Relaxed structures: Imm2 Cu2SnTe3(010) on P4/nmm ZrSiS(001)

3 cells of Cu2SnTe3(010) on 6 of ZrSiS(001), with [10-1] along [100]; the film is strained by +0.5% and −4.9% in the plane and +2.1% along its normal. The learned potential PET-MAD placed the film on the substrate, for up to three pairs of terminations. DFT then relaxed up to 6 Å on each side of the interface, with the rest of the substrate held and the rest of the film rigid, and the same atoms of each slab alone.

The interface (12 Cu, 24 S, 24 Si, 6 Sn, 18 Te and 24 Zr atoms), relaxed in r2SCAN+rVV10:
108
Lattice="7.0876 0 0 0 10.6314 0 0 0 43.2" pbc="T T F"
S 1.773 0.002 7.185
S 5.316 0.002 7.185
S 1.773 3.546 7.185
S 5.316 3.546 7.185
S 1.773 7.09 7.185
S 5.316 7.09 7.185
Zr 0.002 1.774 8.141
Zr 3.545 1.774 8.141
Zr 0.002 5.317 8.141
Zr 3.545 5.317 8.141
Zr 0.002 8.861 8.141
Zr 3.545 8.861 8.141
Si 3.542 0.001 10.302
Si 7.086 0.001 10.302
Si 1.772 1.772 10.302
Si 5.316 1.772 10.302
Si 3.542 3.544 10.302
Si 7.086 3.544 10.302
Si 1.772 5.316 10.302
Si 5.316 5.316 10.302
Si 3.542 7.088 10.302
Si 7.086 7.088 10.302
Si 1.772 8.859 10.302
Si 5.316 8.859 10.302
Zr 1.772 0 12.463
Zr 5.316 0 12.463
Zr 1.772 3.544 12.463
Zr 5.316 3.544 12.463
Zr 1.772 7.088 12.463
Zr 5.316 7.088 12.463
S 0 1.772 13.347
S 3.544 1.772 13.347
S 0 5.316 13.347
S 3.544 5.316 13.347
S 0 8.86 13.347
S 3.544 8.86 13.347
S 1.772 0 15.33
S 5.316 0 15.33
S 1.772 3.544 15.33
S 5.316 3.544 15.33
S 1.772 7.088 15.33
S 5.316 7.088 15.33
Zr 0 1.772 16.214
Zr 3.544 1.772 16.214
Zr 0 5.316 16.214
Zr 3.544 5.316 16.214
Zr 0 8.86 16.214
Zr 3.544 8.86 16.214
Si 1.772 1.767 18.409
Si 5.315 1.772 18.409
Si 3.544 3.542 18.403
Si 7.086 3.541 18.405
Si 1.772 5.313 18.405
Si 5.315 5.31 18.412
Si 0 7.085 18.399
Si 3.545 7.086 18.401
Si 1.771 8.858 18.409
Si 5.317 8.856 18.406
Si 0.001 10.63 18.403
Si 3.543 10.629 18.402
Zr 1.779 3.538 20.575
Zr 5.306 3.537 20.593
Zr 1.771 7.083 20.57
Zr 5.319 7.08 20.574
Zr 1.768 10.625 20.586
Zr 5.32 10.63 20.572
S 3.536 1.757 21.513
S 7.086 1.766 21.55
S 0.011 5.294 21.503
S 3.556 8.838 21.516
S 7.083 8.864 21.538
S 3.531 5.327 21.557
Te 5.281 3.027 24.373
Te 2.754 10.156 24.397
Te 0.348 6.612 24.478
Cu 4.879 0.658 25.097
Cu 2.48 7.772 25.131
Cu 0.208 4.228 25.223
Sn 4.304 3.961 26.8
Sn 1.87 0.411 26.861
Sn 6.61 7.529 26.929
Te 1.588 3.238 27.03
Te 3.886 6.784 26.958
Te 6.226 10.348 26.994
Cu 5.237 0.543 29.198
Cu 0.526 4.074 29.194
Cu 2.9 7.609 29.167
Te 5.312 3.069 29.25
Te 0.598 6.596 29.304
Te 2.94 10.136 29.265
Te 1.774 3.047 31.144
Te 4.136 6.591 31.144
Te 6.499 10.135 31.144
Cu 1.715 0.519 31.26
Cu 4.078 4.063 31.26
Cu 6.44 7.606 31.26
Te 5.078 3.261 33.471
Te 0.353 6.805 33.471
Te 2.715 10.349 33.471
Sn 5.436 0.429 33.566
Sn 0.711 3.973 33.566
Sn 3.073 7.516 33.566
Cu 1.318 0.788 35.267
Cu 3.68 4.332 35.267
Cu 6.043 7.875 35.267
Te 1.593 3.156 36.037
Te 3.956 6.7 36.037
Te 6.319 10.243 36.037

The strained slab of Imm2 Cu2SnTe3(010) alone (12 Cu, 6 Sn and 18 Te atoms), relaxed in r2SCAN+rVV10:
36
Lattice="7.0876 0 0 0 10.6314 0 0 0 25.6" pbc="T T F"
Te 5.138 3.119 6.966
Te 0.414 6.663 6.968
Te 2.777 10.207 6.965
Cu 4.857 0.757 7.762
Cu 0.129 4.3 7.764
Cu 2.493 7.845 7.764
Sn 1.885 0.403 9.426
Sn 4.247 3.946 9.425
Sn 6.608 7.489 9.427
Te 1.527 3.235 9.568
Te 3.887 6.777 9.568
Te 6.251 10.323 9.568
Cu 5.256 0.492 11.792
Te 5.307 3.028 11.846
Cu 0.532 4.036 11.791
Te 0.581 6.571 11.846
Cu 2.894 7.579 11.792
Te 2.943 10.115 11.846
Te 1.781 3.007 13.742
Te 4.144 6.55 13.742
Te 6.506 10.094 13.742
Cu 1.723 0.478 13.858
Cu 4.085 4.022 13.858
Cu 6.448 7.566 13.858
Te 5.085 3.22 16.068
Te 0.36 6.764 16.068
Te 2.723 10.308 16.068
Sn 5.443 0.388 16.163
Sn 0.718 3.932 16.163
Sn 3.08 7.476 16.163
Cu 1.325 0.747 17.864
Cu 3.688 4.291 17.864
Cu 6.05 7.835 17.864
Te 1.601 3.115 18.635
Te 3.963 6.659 18.635
Te 6.326 10.203 18.635
